Relaxed surfaces of Ba3Ti2O7 (I4/mmm)

Miller indices refer to the conventional cell with roughly a = 4.0 Å, c = 21.2 Å. A slab's termination, or an adsorbate's site, needn't be the most stable one. Unless it was free, the lattice is the bulk crystal's, which may come from another functional.

A (001) slab (3 Ba, 7 O and 2 Ti atoms), relaxed in r2SCAN+rVV10+U with the first 2 atoms held:
12
Lattice="3.9936 0 0 0 3.9936 0 0 0 23.7285" pbc="T T F"
O 0 0 11.864
Ba 1.997 1.997 11.864
O 0 0 7.921
Ba 1.997 1.997 7.96
Ti 0 0 9.828
O 1.997 0 9.841
O 0 1.997 9.841
Ti 0 0 13.9
O 1.997 0 13.888
O 0 1.997 13.888
O 0 0 15.808
Ba 1.997 1.997 15.769

A (211) slab (36 Ba, 84 O and 24 Ti atoms), relaxed in r2SCAN+rVV10+U with the first 54 atoms held:
144
Lattice="10.999 0 0 -4.3501 17.3221 0 0 0 26.4784" pbc="T T F"
O 2.307 0.579 11.291
O 0.132 9.24 11.291
Ba -0.725 4.422 11.459
Ba -2.9 13.083 11.459
O 7.242 8.264 11.628
O 5.067 16.925 11.628
Ba 6.494 3.472 11.787
Ba 4.319 12.133 11.787
O 3.831 2.804 12.017
O 1.656 11.465 12.017
Ti 1.954 2.332 12.18
O 0.857 6.66 12.181
Ti -0.221 10.993 12.18
O -1.318 15.321 12.181
O 0 1.841 12.349
O -2.175 10.503 12.349
Ti 9.045 1.351 12.519
O 7.967 5.684 12.518
Ti 6.87 10.012 12.519
O 5.792 14.345 12.518
O 7.168 0.879 12.681
O 4.993 9.54 12.681
Ba 4.505 0.211 12.912
Ba 2.33 8.872 12.912
O 1.582 4.08 13.071
O -0.593 12.741 13.071
Ba -1.45 7.922 13.239
Ba -3.625 16.583 13.239
O 8.692 3.104 13.408
O 6.517 11.765 13.408
Ba 5.769 6.973 13.567
Ba 3.594 15.634 13.567
O 3.106 6.304 13.797
O 0.931 14.966 13.797
O 2.307 1.5 13.961
Ti 1.229 5.833 13.96
O 0.132 10.161 13.961
Ti -0.946 14.494 13.96
O -0.725 5.342 14.129
O -2.9 14.003 14.129
O 9.417 0.524 14.297
Ti 8.32 4.852 14.298
O 7.242 9.185 14.297
Ti 6.145 13.513 14.298
O 6.443 4.38 14.461
O 4.268 13.041 14.461
Ba 3.78 3.711 14.692
Ba 1.605 12.372 14.692
O 0.857 7.581 14.851
O -1.318 16.242 14.851
Ba 0 2.762 15.019
Ba -2.175 11.423 15.019
O 7.967 6.604 15.187
O 5.792 15.266 15.187
O -1.765 12.702 7.52
O 2.541 3.77 7.88
Ba -3.285 14.835 7.904
O 6.726 10.414 7.974
O 8.598 1.387 8.159
Ba 5.936 5.193 8.342
Ba 3.63 13.826 8.279
O 1.211 13.087 8.518
O -0.667 3.43 8.646
O 0.183 8.474 8.743
O -2.072 17.029 8.731
Ti 1.065 4.106 8.805
Ti -0.606 12.954 8.779
Ti 8.4 2.887 9.032
O 7.163 7.291 9.043
O 5.099 15.905 8.984
O 6.434 2.766 9.066
O 4.125 11.305 9.134
Ti 5.955 11.482 9.079
Ba 3.772 1.901 9.202
Ba 1.656 10.451 9.315
O 6.141 13.324 9.259
Ba -2.184 9.426 9.385
O 0.99 5.76 9.521
Ba -0.015 0.867 9.554
O -1.269 14.471 9.566
O 8.023 4.785 9.789
Ba 7.246 0 9.851
Ba 5.091 8.494 10.017
Ti 0.566 7.578 10.216
O 1.572 3.129 10.339
O -0.665 11.77 10.259
Ti -1.533 16.3 10.338
O 0.287 16.742 10.323
O 2.459 8.06 10.36
O -3.66 15.607 10.529
Ti 7.784 6.521 10.598
O -1.44 7.04 10.581
O 8.703 2.174 10.73
O 6.52 10.87 10.742
Ti 5.483 15.317 10.685
O 5.553 5.925 10.773
O 3.604 14.531 10.756
Ba 3.04 5.443 11.197
Ba 0.96 14.118 11.232
Ba 4.964 10.388 15.247
Ba 7.234 1.741 15.281
O 4.721 1.259 15.705
O 1.571 5.01 15.748
O 2.32 9.975 15.722
O -0.596 13.636 15.737
Ti 0.441 9.188 15.793
O 0.715 0.144 15.898
Ti 2.49 0.663 15.881
O -1.415 8.899 15.949
O 8.702 4.055 16.139
Ti 7.457 8.206 16.141
O 3.465 16.446 16.119
O 5.637 7.764 16.155
O 6.589 12.735 16.22
Ti 5.358 16.928 16.262
Ba 0.833 16.012 16.462
Ba 3.028 7.183 16.628
O 2.251 2.399 16.689
Ba -0.71 6.316 16.925
O 7.193 10.035 16.912
O 9.284 1.424 16.957
Ba -2.892 15.08 17.093
O -0.217 11.182 17.22
Ba 4.268 14.055 17.164
Ba 6.502 5.283 17.276
O 1.799 13.201 17.344
Ti 1.874 4.297 17.446
O 3.84 4.418 17.413
Ti -0.031 13.024 17.4
O -1.239 17.215 17.435
O 0.825 8.6 17.494
Ti 9.209 3.078 17.674
O 7.996 7.477 17.748
Ti 6.53 11.552 17.699
O 5.74 16.032 17.736
O -0.058 3.754 17.832
O 4.713 11.419 17.96
Ba 4.338 1.99 18.136
Ba 2.294 10.68 18.2
O 1.676 5.797 18.319
O -0.802 14.092 18.505
O 7.733 3.414 18.598
Ba -1.79 9.671 18.574
O 7.689 11.804 18.959

A (310) slab (27 Ba, 63 O and 18 Ti atoms), relaxed in r2SCAN+rVV10+U with the first 40 atoms held:
108
Lattice="12.3643 0 0 5.9148 10.8578 0 0 0 27.166" pbc="T T F"
O 9.022 1.687 11.689
O 12.481 3.742 11.689
O 5.798 7.116 11.689
O 9.257 9.171 11.689
Ti 9.981 0.053 12.32
O 11.719 1.086 12.32
Ti 13.458 2.118 12.32
O 2.763 3.11 12.32
Ba 5.132 4.517 12.32
Ba 8.495 6.515 12.32
Ba 11.857 8.512 12.32
O 14.226 9.919 12.32
O 2.052 0.484 12.952
O 7.733 3.859 12.952
O 11.192 5.913 12.952
O 16.872 9.288 12.952
Ba 7.067 1.26 13.583
Ba 10.429 3.257 13.583
Ba 13.792 5.255 13.583
O 3.796 6.662 13.583
Ti 5.466 7.654 13.583
O 7.205 8.686 13.583
Ti 8.943 9.719 13.583
O 10.613 10.711 13.583
O 9.667 0.601 14.214
O 13.126 2.656 14.214
O 6.443 6.03 14.214
O 9.902 8.085 14.214
Ba 0 0 14.846
Ba 3.362 1.997 14.846
O 5.731 3.404 14.846
Ti 7.401 4.396 14.846
O 9.14 5.429 14.846
Ti 10.878 6.462 14.846
O 12.548 7.453 14.846
Ba 14.917 8.861 14.846
O 8.378 2.773 15.477
O 11.836 4.828 15.477
O 5.153 8.202 15.477
O 8.612 10.256 15.477
O 10.231 0.131 7.802
O 13.166 1.717 7.778
O 6.554 5.831 8.009
Ba 5.768 3.497 8.514
Ba 9.052 5.38 8.645
Ba 12.478 7.433 8.646
Ti 2.1 1.111 8.72
Ti 16.23 9.53 8.712
O 3.535 2.241 8.764
O 14.581 8.755 8.827
O 5.197 8.233 9.087
O 8.586 10.195 9.125
O 8.336 2.815 9.188
O 11.838 4.871 9.185
Ba 11.088 2.095 9.47
Ti 6.045 6.56 9.543
Ba 7.695 0.258 9.732
O 7.971 7.568 9.734
O 11.247 9.483 9.684
Ba 14.41 4.22 9.75
O 4.465 5.49 9.818
Ti 9.485 8.7 9.93
O 10.508 7.001 10.283
O 1.4 1.53 10.423
O 16.262 10.345 10.421
O 7.126 4.918 10.462
O 6.342 2.275 11.035
Ti 8.034 3.31 10.991
O 9.805 4.35 11.012
Ti 11.507 5.29 10.978
O 13.206 6.41 11.008
Ba 4.098 0.944 11.135
Ba 15.572 7.649 11.138
Ba 6.519 9.7 11.06
Ba 4.397 5.571 16.031
Ba 11.202 9.724 16.028
O 14.517 4.24 16.131
Ba 7.89 7.672 16.106
O 7.653 0.105 16.158
Ti 9.352 1.225 16.188
O 11.054 2.165 16.154
Ti 12.825 3.205 16.175
O 1.369 1.597 16.704
O 7.094 4.984 16.743
O 10.512 7.028 16.745
O 16.266 10.371 16.883
Ti 4.925 8.672 17.236
O 4.03 1.025 17.348
Ba 6.449 2.295 17.416
Ba 13.164 6.257 17.434
O 6.439 9.805 17.432
O 15.527 7.89 17.482
Ti 8.365 10.813 17.623
Ba 9.771 4.42 17.696
O 9.021 1.643 17.981
O 12.523 3.7 17.978
O 5.823 7.177 18.041
O 9.212 9.139 18.079
O 12.193 8.617 18.339
O 4.959 4.274 18.402
Ti 6.395 5.404 18.446
Ba 11.807 1.134 18.521
Ti 10.543 7.843 18.454
Ba 14.295 9.94 18.52
Ba 2.727 3.018 18.652
O 1.94 0.683 19.157
O 7.693 4.798 19.388
O 10.628 6.383 19.364

A (211) slab (18 Ba, 42 O and 12 Ti atoms), relaxed in r2SCAN+rVV10+U with the first 28 atoms held:
72
Lattice="8.93 0 0 2.679 10.6678 0 0 0 26.31" pbc="T T F"
Ba 4.465 4.271 11.132
O 8.93 2.378 11.291
Ba 4.465 0.374 11.459
O 2.679 9.037 11.628
Ba 7.144 7.145 11.787
O 7.144 4.399 12.017
O 2.679 2.453 12.181
Ti 7.144 2.463 12.18
O 7.144 0.449 12.349
O 5.358 9.112 12.518
Ti 9.823 9.101 12.519
O 9.823 7.166 12.681
Ba 9.823 4.42 12.912
O 5.358 2.528 13.071
Ba 0.893 0.523 13.239
O 8.037 9.187 13.408
Ba 3.572 7.294 13.567
O 3.572 4.548 13.797
Ti 3.572 2.613 13.96
O 8.037 2.603 13.961
O 3.572 0.598 14.129
Ti 6.251 9.251 14.298
O 10.716 9.261 14.297
O 6.251 7.315 14.461
Ba 6.251 4.57 14.692
O 1.786 2.677 14.851
Ba 6.251 0.673 15.019
O 4.465 9.336 15.187
O 5.145 1.318 7.458
Ba 2.635 0.398 7.887
O 9.55 8.964 7.989
Ba 5.341 6.896 8.281
O 5.515 4.314 8.416
O 0.852 2.099 8.746
Ti 5.157 2.524 8.696
Ti 8.227 8.532 9.022
O 3.667 8.799 9.002
O 7.982 6.707 9.125
O 6.499 9.166 9.088
Ba 8.121 4.103 9.267
Ba 8.06 0.191 9.526
O 3.535 2.259 9.513
Ba 1.886 6.982 9.963
O 6.305 2.204 10.175
O 1.736 4.334 10.295
Ti 1.705 2.444 10.374
O 1.858 0.232 10.509
O 4.632 7.013 10.73
Ti 4.33 9.047 10.738
O 8.925 8.971 10.687
Ba 9.021 7.423 15.339
O 4.476 2.744 15.696
O 8.838 4.861 15.658
O 8.973 0.725 15.877
Ti 8.884 2.595 15.905
O 2.761 7.378 16.103
O 7.153 9.417 16.08
Ti 2.772 9.31 16.289
Ba 2.622 4.688 16.54
O 7.149 2.751 16.66
O 9.827 9.374 16.948
Ba 2.491 0.898 17.099
Ba 5.365 7.557 17.241
Ti 5.194 2.863 17.423
O 0.821 2.996 17.447
O 5.618 4.776 17.385
Ti 8.182 9.679 17.642
O 3.745 9.447 17.748
O 5.258 0.855 17.81
Ba 8.039 4.71 18.147
O 3.709 3.062 18.289
O 7.552 8.275 18.519

A (110) slab (12 Ba, 28 O and 8 Ti atoms), relaxed in r2SCAN+rVV10+U with the first 20 atoms held:
48
Lattice="5.6478 0 0 -2.8239 10.6304 0 0 0 27.0956" pbc="T T F"
Ba 0 0 12.136
O 2.824 0 12.136
Ti 2.824 2.022 12.136
Ba 0 3.911 12.136
O 2.824 3.964 12.136
O 0 6.666 12.136
Ba 2.824 6.72 12.136
Ti 0 8.608 12.136
O 1.412 2.012 13.548
O 4.236 2.012 13.548
O -1.412 8.619 13.548
O 1.412 8.619 13.548
O 0 0 14.96
Ba 2.824 0 14.96
Ti 0 2.022 14.96
Ba 2.824 3.911 14.96
O 0 3.964 14.96
Ba 0 6.72 14.96
O 2.824 6.666 14.96
Ti 2.824 8.608 14.96
O 4.099 2.059 8.165
O -1.275 8.572 8.165
Ba 2.824 0 9.248
O 0 0 9.27
O 0.128 3.902 9.342
Ba 2.789 3.976 9.275
Ba 0.035 6.654 9.275
O 2.696 6.728 9.342
Ti -0.247 2.008 9.353
Ti 3.071 8.622 9.353
O 1.567 1.971 10.633
O 1.257 8.66 10.633
O 4.315 2.022 10.832
O -1.491 8.608 10.832
O 1.491 2.022 16.264
O 1.333 8.608 16.264
O 4.391 1.971 16.462
O -1.567 8.66 16.462
Ti 2.577 2.008 17.742
Ti 0.247 8.622 17.742
Ba 0 0 17.848
O 2.824 0 17.825
O 2.952 3.902 17.753
Ba -0.035 3.976 17.821
O -0.128 6.728 17.753
Ba 2.858 6.654 17.821
O 1.275 2.059 18.931
O 1.549 8.572 18.931

A (101) slab (18 Ba, 42 O and 12 Ti atoms), relaxed in r2SCAN+rVV10+U with the first 26 atoms held:
72
Lattice="7.9872 0 0 -1.9968 10.8163 0 0 0 27.5749" pbc="T T F"
O 1.997 10.079 11.825
O 5.99 10.079 11.825
O 1.997 1.24 12.196
O 5.99 1.24 12.196
Ti 0 1.25 12.198
Ti 3.994 1.25 12.198
O 0 3.159 12.557
O 3.994 3.159 12.557
Ba 0 5.867 13.065
Ba 3.994 5.867 13.065
O 1.997 7.733 13.416
O 5.99 7.733 13.416
Ba 0 9.71 13.787
Ba 3.994 9.71 13.787
O 0 0.871 14.159
O 3.994 0.871 14.159
Ba 1.997 2.738 14.509
Ba 5.99 2.738 14.509
O 1.997 5.446 15.018
O 5.99 5.446 15.018
O 0 7.365 15.379
Ti 1.997 7.354 15.377
O 3.994 7.365 15.379
Ti 5.99 7.354 15.377
O 1.997 9.342 15.75
O 5.99 9.342 15.75
O 0.133 0.434 7.851
O 2.416 1.979 8.08
O 5.879 2.011 8.171
Ti -0.226 2.059 8.367
Ti 4.044 2.43 8.547
O 0.068 3.949 8.753
O 4.022 4.162 9.033
Ba 0.006 6.584 9.164
Ba 3.984 6.708 9.181
O 6.002 8.388 9.536
O 1.984 8.466 9.5
Ba -0.075 10.492 9.654
Ba 4.051 10.415 9.797
O -0.049 1.619 10.222
O 4.042 1.58 10.211
Ba 1.91 3.548 10.604
Ba 6.047 3.58 10.716
O 1.966 6.175 11.02
O 6.022 6.156 11.074
O 0.003 8.105 11.439
O 3.992 8.095 11.423
Ti 6.01 8.12 11.392
Ti 1.971 8.156 11.372
O 1.994 0.499 16.135
Ti 0.026 0.448 16.203
Ti 3.974 0.484 16.183
O 5.992 0.509 16.152
O 3.962 2.448 16.501
O 0.03 2.43 16.555
Ba 3.937 5.024 16.859
Ba 0.087 5.057 16.971
O 2.046 6.985 17.353
O 5.942 7.025 17.364
Ba 3.937 9.005 17.778
Ba 0.075 8.929 17.921
O 3.982 0.216 18.039
O 0.013 0.138 18.074
Ba 6 1.897 18.394
Ba 1.991 2.02 18.411
O 5.962 4.442 18.542
O 1.929 4.655 18.822
Ti 5.94 6.174 19.028
Ti 2.223 6.545 19.207
O 4.105 6.593 19.404
O -0.419 6.625 19.495
O 1.864 8.171 19.724

A (312) slab (27 Ba, 63 O and 18 Ti atoms), relaxed in r2SCAN+rVV10+U with the first 39 atoms held:
108
Lattice="10.999 0 0 -2.9001 12.2914 0 0 0 26.8481" pbc="T T F"
Ti 8.32 0.665 11.424
O 10.274 1.127 11.662
Ba 8.824 7.272 11.662
Ti 1.229 1.588 11.901
O 3.106 2.03 12.13
O 7.242 4.953 12.052
Ba 1.605 8.164 12.124
O 5.792 11.098 12.052
O 4.268 8.792 12.449
Ba 5.769 2.659 12.455
O 0.132 5.87 12.527
O -1.318 12.016 12.527
Ti 6.145 9.235 12.678
Ba 9.549 3.551 12.916
O 8.099 9.696 12.916
Ti -0.946 10.157 13.155
O 7.967 1.231 13.306
O 6.517 7.377 13.306
Ba 2.33 4.442 13.378
O 0.931 10.6 13.384
O 4.993 5.071 13.703
Ba 3.594 11.229 13.709
O 0.857 2.148 13.781
O -0.593 8.294 13.781
Ti 6.87 5.514 13.932
O 8.824 5.975 14.17
Ba 7.374 12.12 14.17
Ti -0.221 6.436 14.409
Ba 3.055 0.721 14.632
O 7.242 3.655 14.56
O 1.656 6.879 14.638
O 5.792 9.801 14.56
O 5.718 1.349 14.957
O 0.132 4.573 15.035
Ba 4.319 7.507 14.963
O -1.318 10.718 15.035
Ti 7.595 1.792 15.186
O 9.549 2.253 15.424
Ba 8.099 8.399 15.424
O 1.097 1.222 7.364
O 0.251 8.226 7.681
Ba -1.466 6.21 7.979
Ti 2.263 0.4 8.337
Ba 2.395 7.07 8.335
O 8.049 3.702 8.389
O 3.937 1.131 8.49
O 4.951 8.011 8.526
O 8.187 8.59 8.463
Ba 6.511 1.579 8.686
O -0.595 10.85 8.744
O 0.856 4.87 8.767
Ba 10.336 2.372 9.086
Ti 6.695 7.885 9.083
Ti 0.05 9.098 9.221
O 7.199 6.184 9.506
O 8.617 0.137 9.617
Ba 3.032 3.379 9.598
O 1.803 9.4 9.669
Ba 4.318 10.184 9.949
O 1.592 0.973 10.014
O 5.69 3.805 9.999
Ti 7.566 4.266 10.042
O 0.026 7.205 10.055
O 9.569 4.874 10.362
Ba 8.125 10.955 10.382
Ti 0.461 5.336 10.546
O 7.966 2.521 10.841
O 2.438 5.823 10.816
O 6.513 8.697 10.758
Ba 0.923 11.861 10.974
O 6.386 0.229 11.217
O 0.878 3.421 11.203
O -0.643 9.602 11.234
Ba 5.015 6.271 11.256
Ti 0.508 2.665 15.732
O 6.483 6.043 15.844
Ba 0.861 9.335 15.846
O 7.92 0.036 15.855
O 2.475 3.177 15.93
Ba 4.917 3.852 16.116
O 0.857 0.883 16.224
O 3.46 9.88 16.211
O -0.635 6.991 16.277
Ti 5.495 10.362 16.588
O 7.298 10.879 16.657
Ba 8.98 4.705 16.781
O 5.746 8.488 17.096
Ti -1.598 11.188 17.126
O 0.243 11.835 17.095
Ba 1.555 5.495 17.287
O 7.324 2.359 17.426
Ba 2.817 12.233 17.36
O 0.184 3.162 17.515
Ti 6.241 6.704 17.549
O -1.335 9.415 17.558
O 4.292 6.331 17.683
Ba 9.672 0.778 17.898
O 7.945 7.079 17.96
Ti -0.765 7.563 18.069
O 1.042 8.018 18.192
O 4.908 10.963 18.23
Ba 2.281 1.732 18.36
O 6.457 4.782 18.451
Ba 3.524 8.63 18.583
O -2.036 12.039 18.666
O 4.945 2.352 18.811
Ti 6.514 3.096 18.835
O -0.653 5.96 18.781
